Relaxed surfaces of InTi3Se6 (Cm)

Miller indices refer to the conventional cell with roughly a = 6.2 Å, b = 10.7 Å, c = 8.4 Å, beta = 104.2°. A slab's termination, or an adsorbate's site, needn't be the most stable one. Unless it was free, the lattice is the bulk crystal's, which may come from another functional.

A (001) slab (4 In, 24 Se and 12 Ti atoms), relaxed in r2SCAN+rVV10 with the first 14 atoms held:
40
Lattice="6.1686 0 0 0.0041 10.6866 0 0 0 29.8804" pbc="T T F"
Se 3.085 1.771 12.676
Se 6.161 3.557 12.676
Se 3.078 5.329 12.668
Se 0.003 7.114 12.676
Se 3.079 8.901 12.676
Se 6.165 10.673 12.668
In 1.026 1.776 14.94
In 4.112 7.119 14.94
Se 3.085 1.755 17.2
Se 6.148 3.549 17.2
Se 3.074 5.321 17.201
Se 0.003 7.099 17.2
Se 3.065 8.893 17.2
Se 6.16 10.664 17.201
In 0.014 10.684 7.583
Se 5.125 1.792 9.615
Se 2.05 3.565 9.608
Se 5.125 5.328 9.607
Se 2.038 7.109 9.608
Se 5.136 8.878 9.616
Se 2.091 10.67 9.616
Ti 1.049 1.803 11.106
Ti 0.991 5.335 11.131
Ti 4.079 7.076 11.112
Ti 1.044 8.867 11.148
Ti 4.087 3.587 11.152
Ti 4.159 10.676 11.171
Ti 2.022 0.018 18.723
Ti 5.156 1.794 18.744
Ti 2.053 3.544 18.746
Ti 5.149 5.297 18.744
Ti 2.032 7.073 18.724
Ti 5.122 8.878 18.701
Se 4.091 0 20.256
Se 1.021 1.767 20.259
Se 4.107 3.542 20.263
Se 1.023 5.319 20.266
Se 4.095 7.086 20.251
Se 1.035 8.886 20.26
In 5.128 8.894 22.326

A (001) slab (2 In, 12 Se and 6 Ti atoms), relaxed in r2SCAN+rVV10 with the first 7 atoms held:
20
Lattice="6.1686 0 0 3.0822 5.3433 0 0 0 27.6208" pbc="T T F"
In 5.143 1.776 12.681
Se 3.084 1.755 14.94
Se 6.189 3.549 14.94
Se 3.095 5.321 14.941
Ti 4.124 3.54 16.442
Ti 1.033 1.762 16.479
Ti 7.208 5.329 16.479
Se 1.035 1.778 7.379
Se 4.11 3.564 7.379
Se 7.194 5.335 7.379
Ti 5.14 1.78 8.852
Ti 2.055 3.561 8.887
Ti 5.14 5.342 8.887
Se 3.078 1.778 10.427
Se 6.173 3.566 10.427
Se 3.088 5.333 10.428
Se 5.16 1.745 18.014
Se 2.045 3.543 18.021
Se 5.16 5.342 18.021
In 4.12 3.547 20.05
